Relaxed surfaces of C3W2Ti2 (Cmmm)

Miller indices refer to the conventional cell with roughly a = 6.0 Å, b = 8.5 Å, c = 3.0 Å. A slab's termination, or an adsorbate's site, needn't be the most stable one. Unless it was free, the lattice is the bulk crystal's, which may come from another functional.

A (201) slab (12 C, 8 Ti and 8 W atoms), relaxed in RPBE:
28
Lattice="6.0888 0 0 0.0525 6.0886 0 0 0 21.2505" pbc="T T F"
C 3.064 0.013 7.223
C 0.039 3.064 7.223
C 3.092 3.065 7.332
W 1.643 1.629 7.522
Ti 4.58 1.557 7.457
W 4.551 4.512 7.548
Ti 1.596 4.566 7.457
C 1.555 1.541 9.543
C 4.591 1.523 9.534
W 3.1 3.073 9.542
C 1.562 4.577 9.534
W 6.104 6.051 9.549
Ti 3.041 0.011 9.581
Ti 0.038 3.041 9.581
C 3.044 0.01 11.717
Ti 4.593 1.521 11.669
W 1.584 1.57 11.701
C 0.036 3.044 11.717
W 4.587 4.548 11.709
Ti 1.561 4.58 11.669
C 6.133 6.08 11.707
W 3.136 3.109 13.703
W 6.044 5.992 13.729
Ti 6.091 3.055 13.794
Ti 3.108 6.065 13.794
C 4.596 4.556 13.918
C 4.57 1.52 14.028
C 1.559 4.557 14.028

A (201) slab with N added as an adsorbate (12 C, 1 N, 8 Ti and 8 W atoms), relaxed in RPBE with the first 14 atoms held:
29
Lattice="6.0888 0 0 0.0525 6.0886 0 0 0 21.2505" pbc="T T F"
C 3.064 0.013 5.973
C 0.039 3.064 5.973
C 3.092 3.065 6.082
Ti 4.58 1.557 6.207
Ti 1.596 4.566 6.207
W 1.643 1.629 6.272
W 4.551 4.512 6.298
Ti 3.041 0.011 8.331
C 1.555 1.541 8.293
C 4.591 1.523 8.284
Ti 0.038 3.041 8.331
W 3.1 3.073 8.292
C 1.562 4.577 8.284
W 6.104 6.051 8.299
Ti 4.582 1.539 10.415
Ti 1.578 4.569 10.415
C 0.001 0.001 10.471
C 3.051 0.011 10.471
W 1.602 1.587 10.455
C 0.038 3.051 10.471
W 4.583 4.544 10.491
Ti 3.019 0.031 12.527
Ti 0.058 3.018 12.527
W 3.105 3.078 12.488
W 6.083 6.031 12.494
N 1.542 1.529 12.653
C 4.582 1.52 12.742
C 1.559 4.568 12.743
C 4.609 4.568 12.687
